Relaxed structures from a DFT study of B on Si's site at the Si core of the basal 30° Shockley partial in SiC (P63mc)

They can include metastable forms and reference structures, such as a clean host or a free molecule. Learned potentials proposed many of the starting structures, and made any amorphous part.

The defect in the perfect supercell (BC448Si447, charge -1), relaxed in r2SCAN:
896
Lattice="18.6574 -20.1532 -1.5388 18.6574 20.1532 1.5388 0 0 12.3107" pbc="T T T"
B 18.657 -20.144 -1.539
Si 17.787 -17.674 -0.028
C 17.773 -15.757 -0.006
Si 16 -15.129 -0.002
Si 21.316 -15.129 -0.004
C 15.994 -13.233 0
C 21.321 -13.233 -0.001
Si 14.219 -12.602 0
Si 19.545 -12.603 -0.001
Si 24.875 -12.599 0
C 14.216 -10.704 0
C 19.546 -10.704 0
C 24.876 -10.703 0
Si 10.662 -10.079 0
Si 15.993 -10.081 0
Si 21.322 -10.081 0
Si 26.653 -10.079 0
C 10.661 -8.19 0
C 15.992 -8.19 0
C 21.323 -8.191 0
C 26.654 -8.19 0
Si 7.106 -7.556 0
Si 12.438 -7.559 0
Si 17.769 -7.56 0
Si 23.1 -7.56 0
Si 28.431 -7.558 0
C 7.106 -5.663 0
C 12.438 -5.664 0
C 17.769 -5.664 0
C 23.1 -5.664 0
C 28.431 -5.663 0
Si 5.326 -5.035 0
Si 10.659 -5.04 0
Si 15.992 -5.041 0
Si 21.323 -5.041 0
Si 26.655 -5.04 0
Si 31.988 -5.036 0
C 10.66 -3.151 0
C 15.992 -3.151 0
C 21.323 -3.151 0
C 26.655 -3.151 0
C 31.988 -3.15 0
C 5.328 -3.149 0
Si 3.546 -2.511 0
Si 8.881 -2.519 0
Si 14.214 -2.52 0
Si 19.546 -2.52 0
Si 24.879 -2.52 0
Si 30.214 -2.519 0
C 3.551 -0.622 0
C 8.882 -0.625 0
C 14.214 -0.625 0
C 19.546 -0.625 0
C 24.878 -0.625 0
C 30.214 -0.625 0
C 35.655 -0.584 0
Si 5.318 -0.002 0
Si 10.657 -0.002 0
Si 15.991 -0.001 0
Si 21.324 -0.001 0
Si 26.657 -0.002 0
Si 31.999 -0.003 0
C 0.829 -0.584 1.439
C 18.657 -18.267 1.537
Si 20.43 -17.642 1.534
C 15.106 -15.742 1.538
C 20.434 -15.744 1.539
Si 18.656 -15.129 1.533
C 13.328 -13.229 1.539
C 18.657 -13.233 1.537
C 23.987 -13.229 1.538
Si 16.882 -12.602 1.538
Si 22.209 -12.602 1.537
C 11.55 -10.702 1.539
C 16.881 -10.704 1.539
C 22.211 -10.704 1.538
Si 13.328 -10.08 1.539
Si 18.658 -10.082 1.538
Si 23.987 -10.08 1.539
C 7.995 -8.189 1.539
C 13.327 -8.19 1.539
C 18.657 -8.191 1.539
C 23.988 -8.19 1.539
C 29.319 -8.189 1.539
Si 9.772 -7.558 1.539
Si 15.104 -7.56 1.539
Si 20.434 -7.56 1.539
Si 25.765 -7.559 1.539
C 9.772 -5.663 1.539
C 15.103 -5.664 1.539
C 20.434 -5.664 1.539
C 25.765 -5.664 1.539
C 31.097 -5.663 1.539
Si 7.993 -5.038 1.539
Si 13.326 -5.04 1.539
Si 18.657 -5.041 1.539
Si 23.989 -5.04 1.539
Si 29.322 -5.038 1.539
C 7.994 -3.15 1.539
C 13.326 -3.151 1.539
C 18.657 -3.151 1.539
C 23.989 -3.151 1.539
C 29.321 -3.151 1.539
Si 6.213 -2.518 1.538
Si 11.547 -2.52 1.539
Si 16.88 -2.52 1.539
Si 22.212 -2.52 1.539
Si 27.546 -2.52 1.539
Si 32.885 -2.514 1.535
C 6.215 -0.625 1.538
C 11.548 -0.625 1.539
C 16.88 -0.625 1.539
C 22.212 -0.625 1.539
C 27.545 -0.625 1.539
C 32.894 -0.623 1.531
Si 2.615 -0.004 1.516
Si 7.989 -0.002 1.539
Si 13.324 -0.001 1.539
Si 18.657 -0.001 1.539
Si 23.99 -0.001 1.539
Si 29.326 -0.002 1.538
Si 34.696 -0.004 1.51
C 2.662 1.886 1.537
C 7.994 1.887 1.539
C 13.326 1.887 1.539
C 18.657 1.887 1.539
C 23.989 1.887 1.539
C 29.321 1.887 1.539
C 34.653 1.886 1.538
Si 4.431 2.513 1.536
Si 9.769 2.518 1.539
Si 15.102 2.519 1.539
Si 20.435 2.519 1.539
Si 25.767 2.518 1.539
Si 31.102 2.516 1.538
C 4.44 4.411 1.538
C 9.772 4.413 1.539
C 15.103 4.413 1.539
C 20.434 4.413 1.539
C 25.765 4.413 1.539
C 31.097 4.412 1.539
Si 7.993 5.035 1.539
Si 13.326 5.037 1.539
Si 18.657 5.038 1.539
Si 23.989 5.037 1.539
Si 29.322 5.035 1.539
C 7.995 6.925 1.539
C 13.326 6.926 1.539
C 18.657 6.926 1.539
C 23.988 6.926 1.539
C 29.319 6.925 1.539
Si 11.549 7.557 1.539
Si 16.881 7.558 1.539
Si 22.212 7.558 1.539
Si 27.543 7.556 1.539
C 11.55 9.452 1.539
C 16.881 9.452 1.539
C 22.211 9.452 1.539
C 27.542 9.451 1.539
Si 13.327 10.077 1.539
Si 18.657 10.079 1.539
Si 23.987 10.078 1.539
C 13.328 11.965 1.539
C 18.657 11.965 1.539
C 23.987 11.966 1.539
Si 15.106 12.6 1.539
Si 20.434 12.6 1.539
C 15.106 14.492 1.539
C 20.433 14.49 1.539
Si 18.657 15.122 1.539
C 18.658 16.992 1.539
Si 16.911 17.679 1.539
Si 0.004 -0.005 3.029
Si 17.773 -17.642 3.072
C 17.769 -15.743 3.077
Si 15.994 -15.122 3.077
Si 21.32 -15.121 3.076
C 15.992 -13.229 3.078
C 21.322 -13.23 3.077
Si 14.217 -12.6 3.078
Si 19.544 -12.603 3.076
Si 24.874 -12.599 3.077
C 14.215 -10.703 3.078
C 19.545 -10.704 3.077
C 24.876 -10.702 3.078
Si 10.662 -10.079 3.078
Si 15.993 -10.081 3.078
Si 21.322 -10.082 3.077
Si 26.653 -10.079 3.078
C 10.661 -8.189 3.078
C 15.992 -8.19 3.078
C 21.323 -8.191 3.078
C 26.654 -8.189 3.078
Si 7.106 -7.556 3.078
Si 12.438 -7.559 3.078
Si 17.769 -7.56 3.078
Si 23.1 -7.56 3.078
Si 28.431 -7.558 3.078
C 7.106 -5.662 3.078
C 12.438 -5.664 3.078
C 17.769 -5.664 3.078
C 23.1 -5.664 3.078
C 28.431 -5.663 3.078
Si 5.326 -5.035 3.077
Si 10.659 -5.04 3.078
Si 15.992 -5.041 3.078
Si 21.323 -5.041 3.078
Si 26.655 -5.039 3.078
Si 31.988 -5.036 3.077
C 10.66 -3.151 3.078
C 15.992 -3.151 3.078
C 21.323 -3.151 3.078
C 26.655 -3.151 3.078
C 5.326 -3.149 3.077
C 31.988 -3.149 3.076
Si 3.543 -2.514 3.072
Si 8.881 -2.519 3.078
Si 14.214 -2.52 3.078
Si 19.546 -2.52 3.078
Si 24.879 -2.52 3.078
Si 30.214 -2.518 3.076
C 3.535 -0.623 3.066
C 8.882 -0.625 3.078
C 14.214 -0.625 3.078
C 19.546 -0.625 3.078
C 24.878 -0.625 3.078
C 30.215 -0.624 3.075
C 35.539 -0.622 3.077
Si 5.313 -0.003 3.071
Si 10.657 -0.002 3.078
Si 15.991 -0.001 3.078
Si 21.324 -0.001 3.078
Si 26.657 -0.002 3.077
Si 32.001 -0.003 3.07
C 5.327 1.887 3.076
C 10.66 1.887 3.078
C 15.992 1.887 3.078
C 21.323 1.887 3.078
C 26.655 1.887 3.078
C 31.988 1.887 3.076
Si 7.101 2.516 3.077
Si 12.436 2.518 3.078
Si 17.769 2.519 3.078
Si 23.101 2.519 3.078
Si 28.434 2.517 3.077
Si 33.771 2.512 3.072
C 7.106 4.412 3.077
C 12.437 4.413 3.078
C 17.769 4.413 3.078
C 23.1 4.413 3.078
C 28.431 4.413 3.078
Si 5.326 5.033 3.076
Si 10.659 5.037 3.078
Si 15.992 5.038 3.078
Si 21.323 5.038 3.078
Si 26.655 5.036 3.078
Si 31.989 5.033 3.077
C 10.661 6.926 3.078
C 15.992 6.926 3.078
C 21.323 6.926 3.078
C 26.654 6.926 3.078
Si 8.883 7.556 3.078
Si 14.215 7.558 3.078
Si 19.546 7.559 3.078
Si 24.877 7.557 3.078
Si 30.209 7.555 3.078
C 8.884 9.451 3.078
C 14.215 9.452 3.078
C 19.546 9.452 3.078
C 24.876 9.452 3.078
Si 10.661 10.076 3.078
Si 15.992 10.078 3.078
Si 21.322 10.078 3.078
Si 26.653 10.076 3.078
C 15.992 11.965 3.078
C 21.322 11.965 3.078
Si 12.44 12.597 3.078
Si 17.769 12.6 3.078
Si 23.097 12.6 3.078
C 17.77 14.49 3.077
C 23.096 14.493 3.078
Si 15.998 15.127 3.074
Si 21.316 15.127 3.076
C 16 17.012 3.072
C 21.313 17.012 3.075
Si 19.53 17.679 3.053
C 18.657 -18.267 4.616
Si 20.432 -17.639 4.616
C 15.105 -15.741 4.616
C 20.434 -15.741 4.616
Si 18.656 -15.122 4.616
C 13.327 -13.229 4.617
C 18.657 -13.23 4.616
C 23.987 -13.228 4.616
Si 16.881 -12.601 4.617
Si 22.209 -12.6 4.616
C 11.55 -10.702 4.617
C 16.88 -10.703 4.617
C 22.211 -10.703 4.616
Si 13.327 -10.08 4.617
Si 18.657 -10.082 4.617
Si 23.987 -10.08 4.617
C 7.995 -8.189 4.616
C 13.327 -8.19 4.617
C 18.657 -8.191 4.617
C 23.988 -8.19 4.617
C 29.319 -8.189 4.617
Si 9.772 -7.558 4.617
Si 15.104 -7.56 4.617
Si 20.434 -7.56 4.617
Si 25.765 -7.559 4.617
C 9.772 -5.663 4.617
C 15.103 -5.664 4.617
C 20.434 -5.664 4.617
C 25.765 -5.664 4.617
C 31.097 -5.662 4.616
Si 7.993 -5.038 4.616
Si 13.325 -5.04 4.617
Si 18.657 -5.041 4.617
Si 23.989 -5.04 4.617
Si 29.322 -5.038 4.616
C 7.993 -3.15 4.616
C 13.326 -3.151 4.617
C 18.657 -3.151 4.617
C 23.989 -3.151 4.616
C 29.321 -3.15 4.616
Si 6.212 -2.518 4.615
Si 11.547 -2.52 4.617
Si 16.88 -2.52 4.617
Si 22.212 -2.52 4.617
Si 27.546 -2.52 4.616
Si 32.878 -2.518 4.615
C 0.884 -0.622 4.602
C 6.211 -0.624 4.614
C 11.548 -0.625 4.617
C 16.88 -0.625 4.617
C 22.212 -0.625 4.617
C 27.546 -0.625 4.616
C 32.876 -0.624 4.616
Si 2.657 -0.003 4.611
Si 7.987 -0.002 4.615
Si 13.324 -0.002 4.617
Si 18.657 -0.001 4.617
Si 23.991 -0.001 4.617
Si 29.326 -0.002 4.615
Si 34.658 -0.002 4.611
C 2.663 1.887 4.616
C 7.993 1.887 4.616
C 13.326 1.887 4.617
C 18.657 1.887 4.617
C 23.989 1.887 4.617
C 29.321 1.887 4.616
C 34.651 1.887 4.616
Si 4.437 2.515 4.615
Si 9.769 2.517 4.616
Si 15.102 2.519 4.617
Si 20.435 2.519 4.617
Si 25.768 2.518 4.617
Si 31.102 2.515 4.615
C 4.441 4.412 4.616
C 9.772 4.413 4.617
C 15.103 4.413 4.617
C 20.434 4.413 4.617
C 25.766 4.413 4.617
C 31.097 4.412 4.616
Si 7.993 5.035 4.616
Si 13.325 5.037 4.617
Si 18.657 5.038 4.617
Si 23.989 5.037 4.617
Si 29.322 5.035 4.616
C 7.995 6.925 4.617
C 13.326 6.926 4.617
C 18.657 6.926 4.617
C 23.988 6.926 4.617
C 29.319 6.925 4.617
Si 11.549 7.557 4.617
Si 16.88 7.559 4.617
Si 22.212 7.558 4.617
Si 27.543 7.556 4.616
C 11.55 9.452 4.617
C 16.881 9.452 4.617
C 22.211 9.452 4.617
C 27.542 9.451 4.617
Si 13.327 10.077 4.617
Si 18.657 10.079 4.617
Si 23.988 10.077 4.616
C 13.328 11.965 4.616
C 18.657 11.965 4.617
C 23.987 11.965 4.616
Si 15.106 12.6 4.615
Si 20.433 12.601 4.616
C 15.106 14.493 4.614
C 20.434 14.493 4.616
Si 18.658 15.127 4.612
C 18.66 17.012 4.609
Si 16.884 17.642 4.613
Si 19.543 17.64 6.149
Si 17.773 -17.642 6.161
C 17.769 -15.743 6.156
Si 15.994 -15.122 6.156
Si 21.32 -15.121 6.157
C 15.992 -13.229 6.155
C 21.322 -13.229 6.156
Si 14.217 -12.6 6.156
Si 19.544 -12.603 6.157
Si 24.874 -12.599 6.156
C 14.215 -10.703 6.155
C 19.545 -10.704 6.156
C 24.876 -10.702 6.155
Si 10.662 -10.079 6.155
Si 15.993 -10.081 6.156
Si 21.322 -10.082 6.156
Si 26.653 -10.079 6.155
C 10.661 -8.189 6.155
C 15.992 -8.19 6.155
C 21.323 -8.191 6.155
C 26.654 -8.189 6.155
Si 7.106 -7.557 6.155
Si 12.438 -7.559 6.155
Si 17.769 -7.56 6.155
Si 23.1 -7.56 6.155
Si 28.431 -7.557 6.155
C 7.106 -5.663 6.155
C 12.437 -5.664 6.155
C 17.769 -5.664 6.155
C 23.1 -5.664 6.155
C 28.431 -5.663 6.155
Si 5.328 -5.037 6.155
Si 10.659 -5.039 6.155
Si 15.992 -5.041 6.155
Si 21.323 -5.041 6.155
Si 26.655 -5.039 6.155
Si 31.987 -5.037 6.155
C 5.328 -3.15 6.155
C 10.659 -3.151 6.155
C 15.992 -3.151 6.155
C 21.323 -3.151 6.155
C 26.655 -3.151 6.155
C 31.986 -3.15 6.155
Si 3.548 -2.518 6.155
Si 8.88 -2.519 6.155
Si 14.214 -2.52 6.155
Si 19.546 -2.52 6.155
Si 24.879 -2.52 6.155
Si 30.212 -2.519 6.155
C 3.548 -0.624 6.155
C 8.879 -0.625 6.155
C 14.214 -0.625 6.155
C 19.546 -0.625 6.155
C 24.879 -0.625 6.155
C 30.211 -0.625 6.155
C 35.538 -0.624 6.155
Si 0.002 -0.003 6.155
Si 5.322 -0.002 6.155
Si 10.656 -0.002 6.155
Si 15.991 -0.001 6.155
Si 21.324 -0.001 6.155
Si 26.658 -0.002 6.155
Si 31.991 -0.002 6.155
C 5.328 1.887 6.155
C 10.659 1.887 6.155
C 15.992 1.887 6.155
C 21.323 1.887 6.155
C 26.655 1.887 6.155
C 31.987 1.887 6.155
Si 7.102 2.517 6.155
Si 12.435 2.518 6.155
Si 17.769 2.519 6.155
Si 23.101 2.519 6.155
Si 28.435 2.517 6.155
Si 33.767 2.515 6.155
C 7.106 4.413 6.155
C 12.437 4.413 6.155
C 17.769 4.413 6.155
C 23.1 4.413 6.155
C 28.432 4.412 6.155
Si 5.327 5.034 6.155
Si 10.659 5.036 6.155
Si 15.992 5.038 6.155
Si 21.323 5.038 6.155
Si 26.656 5.036 6.155
Si 31.987 5.034 6.155
C 10.661 6.925 6.155
C 15.992 6.926 6.155
C 21.323 6.926 6.155
C 26.654 6.925 6.155
Si 8.883 7.556 6.155
Si 14.215 7.558 6.155
Si 19.546 7.559 6.155
Si 24.877 7.557 6.155
Si 30.209 7.555 6.155
C 8.884 9.451 6.155
C 14.215 9.452 6.155
C 19.546 9.452 6.155
C 24.876 9.452 6.155
Si 10.661 10.076 6.155
Si 15.993 10.079 6.155
Si 21.322 10.078 6.155
Si 26.653 10.076 6.155
C 15.993 11.966 6.155
C 21.322 11.965 6.155
Si 12.44 12.597 6.155
Si 17.77 12.601 6.154
Si 23.098 12.598 6.155
C 17.771 14.494 6.154
C 23.099 14.491 6.155
Si 15.995 15.119 6.154
Si 21.32 15.119 6.154
C 15.994 17.005 6.155
C 21.321 17.003 6.154
C 18.657 -18.267 7.696
Si 20.43 -17.642 7.699
C 15.106 -15.742 7.695
C 20.434 -15.744 7.694
Si 18.656 -15.129 7.7
C 13.328 -13.229 7.694
C 18.657 -13.233 7.696
C 23.987 -13.229 7.694
Si 16.882 -12.602 7.695
Si 22.209 -12.602 7.696
C 11.55 -10.702 7.694
C 16.881 -10.704 7.694
C 22.211 -10.704 7.695
Si 13.328 -10.08 7.694
Si 18.657 -10.082 7.695
Si 23.987 -10.08 7.694
C 7.995 -8.189 7.694
C 13.327 -8.19 7.694
C 18.657 -8.191 7.694
C 23.988 -8.19 7.694
C 29.319 -8.189 7.694
Si 9.772 -7.558 7.694
Si 15.104 -7.56 7.694
Si 20.434 -7.56 7.694
Si 25.765 -7.559 7.694
C 9.772 -5.663 7.694
C 15.103 -5.664 7.694
C 20.434 -5.664 7.694
C 25.765 -5.664 7.694
C 31.097 -5.662 7.695
Si 7.993 -5.038 7.695
Si 13.325 -5.04 7.694
Si 18.657 -5.041 7.694
Si 23.989 -5.04 7.694
Si 29.322 -5.038 7.695
C 7.993 -3.15 7.695
C 13.325 -3.151 7.694
C 18.657 -3.151 7.694
C 23.989 -3.151 7.694
C 29.321 -3.15 7.695
Si 6.212 -2.518 7.695
Si 11.547 -2.52 7.694
Si 16.88 -2.52 7.694
Si 22.212 -2.52 7.694
Si 27.546 -2.52 7.695
Si 32.878 -2.517 7.695
C 0.884 -0.623 7.708
C 6.211 -0.624 7.697
C 11.548 -0.625 7.694
C 16.88 -0.625 7.694
C 22.212 -0.625 7.694
C 27.546 -0.625 7.695
C 32.876 -0.624 7.695
Si 2.657 -0.003 7.7
Si 7.987 -0.002 7.696
Si 13.324 -0.002 7.694
Si 18.657 -0.001 7.694
Si 23.99 -0.001 7.694
Si 29.326 -0.002 7.696
Si 34.658 -0.002 7.699
C 2.663 1.887 7.695
C 7.993 1.887 7.695
C 13.326 1.887 7.694
C 18.657 1.887 7.694
C 23.989 1.887 7.694
C 29.321 1.887 7.695
C 34.651 1.887 7.694
Si 4.437 2.515 7.695
Si 9.769 2.517 7.694
Si 15.102 2.519 7.694
Si 20.435 2.519 7.694
Si 25.768 2.518 7.694
Si 31.102 2.516 7.696
C 4.441 4.412 7.694
C 9.771 4.413 7.694
C 15.103 4.413 7.694
C 20.434 4.413 7.694
C 25.766 4.413 7.694
C 31.097 4.412 7.695
Si 7.993 5.035 7.695
Si 13.325 5.037 7.694
Si 18.657 5.038 7.694
Si 23.989 5.037 7.694
Si 29.322 5.035 7.694
C 7.995 6.925 7.694
C 13.326 6.926 7.694
C 18.657 6.926 7.694
C 23.988 6.926 7.694
C 29.319 6.925 7.694
Si 11.549 7.557 7.694
Si 16.88 7.559 7.694
Si 22.212 7.558 7.694
Si 27.543 7.556 7.694
C 11.55 9.452 7.694
C 16.881 9.453 7.694
C 22.211 9.452 7.694
C 27.542 9.451 7.694
Si 13.327 10.077 7.694
Si 18.657 10.079 7.694
Si 23.988 10.077 7.694
C 13.328 11.965 7.694
C 18.657 11.966 7.694
C 23.987 11.964 7.694
Si 15.105 12.599 7.694
Si 20.434 12.599 7.694
C 15.105 14.492 7.694
C 20.434 14.491 7.694
Si 18.658 15.121 7.694
C 18.659 17.006 7.694
Si 16.883 17.637 7.694
C 17.773 -15.757 9.239
Si 16 -15.129 9.235
Si 21.316 -15.129 9.237
C 15.994 -13.233 9.233
C 21.321 -13.233 9.234
Si 14.219 -12.602 9.233
Si 19.545 -12.603 9.234
Si 24.875 -12.599 9.233
C 14.216 -10.704 9.233
C 19.546 -10.704 9.233
C 24.876 -10.703 9.233
Si 10.662 -10.079 9.233
Si 15.993 -10.081 9.233
Si 21.322 -10.082 9.233
Si 26.653 -10.079 9.233
C 10.661 -8.19 9.233
C 15.992 -8.19 9.233
C 21.323 -8.191 9.233
C 26.654 -8.189 9.233
Si 7.106 -7.556 9.233
Si 12.438 -7.559 9.233
Si 17.769 -7.56 9.233
Si 23.1 -7.56 9.233
Si 28.431 -7.558 9.233
C 7.106 -5.662 9.233
C 12.438 -5.664 9.233
C 17.769 -5.664 9.233
C 23.1 -5.664 9.233
C 28.431 -5.663 9.233
Si 5.326 -5.036 9.234
Si 10.659 -5.04 9.233
Si 15.992 -5.041 9.233
Si 21.323 -5.041 9.233
Si 26.655 -5.04 9.233
Si 31.988 -5.035 9.234
C 10.66 -3.151 9.233
C 15.992 -3.151 9.233
C 21.323 -3.151 9.233
C 26.655 -3.151 9.233
C 5.326 -3.149 9.234
C 31.988 -3.149 9.235
Si 3.543 -2.514 9.239
Si 8.881 -2.519 9.233
Si 14.214 -2.52 9.233
Si 19.546 -2.52 9.233
Si 24.879 -2.52 9.233
Si 30.214 -2.518 9.234
C 3.535 -0.623 9.245
C 8.882 -0.625 9.233
C 14.214 -0.625 9.233
C 19.546 -0.625 9.233
C 24.878 -0.625 9.233
C 30.215 -0.624 9.236
C 35.539 -0.622 9.233
Si 5.313 -0.003 9.239
Si 10.657 -0.002 9.233
Si 15.991 -0.001 9.233
Si 21.324 -0.001 9.233
Si 26.657 -0.002 9.233
Si 32.001 -0.003 9.241
C 5.327 1.887 9.234
C 10.66 1.887 9.233
C 15.992 1.887 9.233
C 21.323 1.887 9.233
C 26.655 1.887 9.233
C 31.988 1.887 9.234
Si 7.101 2.516 9.234
Si 12.436 2.518 9.233
Si 17.768 2.519 9.233
Si 23.101 2.519 9.233
Si 28.434 2.517 9.233
Si 33.77 2.512 9.238
C 7.106 4.412 9.233
C 12.437 4.413 9.233
C 17.769 4.413 9.233
C 23.1 4.413 9.233
C 28.431 4.413 9.233
Si 5.326 5.033 9.235
Si 10.659 5.037 9.233
Si 15.992 5.038 9.233
Si 21.323 5.038 9.233
Si 26.655 5.036 9.233
Si 31.989 5.033 9.234
C 10.661 6.926 9.233
C 15.992 6.926 9.233
C 21.323 6.926 9.233
C 26.654 6.925 9.233
Si 8.883 7.556 9.233
Si 14.215 7.558 9.233
Si 19.546 7.559 9.233
Si 24.877 7.557 9.233
Si 30.209 7.555 9.233
C 8.884 9.451 9.233
C 14.215 9.452 9.233
C 19.546 9.452 9.233
C 24.876 9.452 9.233
Si 10.661 10.076 9.233
Si 15.993 10.079 9.233
Si 21.322 10.078 9.233
Si 26.653 10.076 9.233
C 15.993 11.966 9.233
C 21.322 11.965 9.233
Si 12.44 12.597 9.233
Si 17.77 12.601 9.234
Si 23.098 12.598 9.233
C 17.771 14.494 9.235
C 23.099 14.491 9.233
Si 15.995 15.119 9.234
Si 21.32 15.119 9.234
C 15.994 17.005 9.234
C 21.321 17.003 9.234
Si 19.543 17.64 9.24
Si 17.787 -17.674 9.261
Si 0.004 -0.004 9.282
C 18.657 -18.379 10.772
Si 20.4 -17.674 10.772
C 20.427 -15.757 10.772
C 15.104 -15.743 10.772
Si 18.657 -15.128 10.772
C 13.328 -13.229 10.772
C 18.657 -13.232 10.772
C 23.987 -13.229 10.772
Si 16.882 -12.603 10.772
Si 22.209 -12.602 10.772
C 11.55 -10.702 10.772
C 16.881 -10.704 10.772
C 22.211 -10.704 10.772
Si 13.328 -10.081 10.772
Si 18.657 -10.082 10.772
Si 23.987 -10.08 10.772
C 7.995 -8.189 10.772
C 13.327 -8.19 10.772
C 18.657 -8.191 10.772
C 23.988 -8.19 10.772
C 29.319 -8.189 10.772
Si 9.772 -7.558 10.772
Si 15.104 -7.56 10.772
Si 20.434 -7.56 10.772
Si 25.765 -7.559 10.772
C 9.772 -5.663 10.772
C 15.103 -5.664 10.772
C 20.434 -5.664 10.772
C 25.765 -5.664 10.772
C 31.097 -5.663 10.772
Si 7.993 -5.038 10.772
Si 13.326 -5.04 10.772
Si 18.657 -5.041 10.772
Si 23.989 -5.04 10.772
Si 29.322 -5.038 10.772
C 7.994 -3.15 10.772
C 13.326 -3.151 10.772
C 18.657 -3.151 10.772
C 23.989 -3.151 10.772
C 29.321 -3.151 10.772
Si 6.213 -2.518 10.773
Si 11.547 -2.52 10.772
Si 16.88 -2.52 10.772
Si 22.212 -2.52 10.772
Si 27.546 -2.52 10.772
Si 32.885 -2.514 10.775
C 6.215 -0.625 10.773
C 11.548 -0.625 10.772
C 16.88 -0.625 10.772
C 22.212 -0.625 10.772
C 27.545 -0.625 10.772
C 32.893 -0.623 10.78
Si 2.615 -0.004 10.794
Si 7.989 -0.002 10.772
Si 13.324 -0.001 10.772
Si 18.657 -0.001 10.772
Si 23.99 -0.001 10.772
Si 29.326 -0.002 10.773
Si 34.696 -0.004 10.801
C 2.662 1.886 10.773
C 7.994 1.887 10.772
C 13.326 1.887 10.772
C 18.657 1.887 10.772
C 23.989 1.887 10.772
C 29.321 1.887 10.772
C 34.653 1.886 10.772
Si 4.431 2.513 10.774
Si 9.769 2.518 10.772
Si 15.102 2.519 10.772
Si 20.435 2.519 10.772
Si 25.767 2.518 10.772
Si 31.102 2.516 10.773
C 4.44 4.411 10.773
C 9.772 4.413 10.772
C 15.103 4.413 10.772
C 20.434 4.413 10.772
C 25.765 4.413 10.772
C 31.097 4.412 10.772
Si 7.993 5.035 10.772
Si 13.326 5.037 10.772
Si 18.657 5.038 10.772
Si 23.989 5.037 10.772
Si 29.322 5.035 10.772
C 7.995 6.925 10.772
C 13.326 6.926 10.772
C 18.657 6.926 10.772
C 23.988 6.926 10.772
C 29.319 6.925 10.772
Si 11.549 7.557 10.772
Si 16.88 7.559 10.772
Si 22.212 7.558 10.772
Si 27.543 7.556 10.772
C 11.55 9.452 10.772
C 16.881 9.452 10.772
C 22.211 9.452 10.772
C 27.542 9.451 10.772
Si 13.327 10.077 10.772
Si 18.657 10.079 10.772
Si 23.988 10.077 10.772
C 13.328 11.965 10.772
C 18.657 11.965 10.772
C 23.987 11.965 10.772
Si 15.106 12.6 10.773
Si 20.433 12.601 10.773
C 15.106 14.494 10.774
C 20.434 14.493 10.773
Si 18.658 15.127 10.777
C 18.66 17.012 10.78
Si 16.884 17.642 10.775
C 0.829 -0.584 10.871
C 5.328 1.887 12.311
C 10.66 1.887 12.311
C 15.992 1.887 12.311
C 21.323 1.887 12.311
C 26.655 1.887 12.311
C 31.987 1.887 12.311
Si 7.101 2.517 12.311
Si 12.436 2.518 12.311
Si 17.769 2.519 12.311
Si 23.101 2.519 12.311
Si 28.434 2.517 12.311
Si 33.77 2.511 12.311
C 7.106 4.412 12.311
C 12.438 4.413 12.311
C 17.769 4.413 12.311
C 23.1 4.413 12.311
C 28.431 4.413 12.311
Si 5.326 5.033 12.311
Si 10.659 5.037 12.311
Si 15.992 5.038 12.311
Si 21.323 5.038 12.311
Si 26.655 5.036 12.311
Si 31.989 5.033 12.311
C 10.661 6.926 12.311
C 15.992 6.926 12.311
C 21.323 6.926 12.311
C 26.654 6.926 12.311
Si 8.883 7.556 12.311
Si 14.215 7.558 12.311
Si 19.546 7.559 12.311
Si 24.877 7.557 12.311
Si 30.209 7.555 12.311
C 8.884 9.451 12.311
C 14.215 9.452 12.311
C 19.546 9.452 12.311
C 24.876 9.452 12.311
Si 10.661 10.076 12.311
Si 15.992 10.078 12.311
Si 21.322 10.078 12.311
Si 26.653 10.076 12.311
C 15.992 11.965 12.311
C 21.322 11.965 12.311
Si 12.44 12.597 12.311
Si 17.769 12.6 12.311
Si 23.097 12.6 12.311
C 17.77 14.49 12.311
C 23.096 14.493 12.311
Si 15.998 15.127 12.314
Si 21.316 15.127 12.312
C 16 17.012 12.317
C 21.313 17.011 12.313
Si 19.53 17.679 12.335
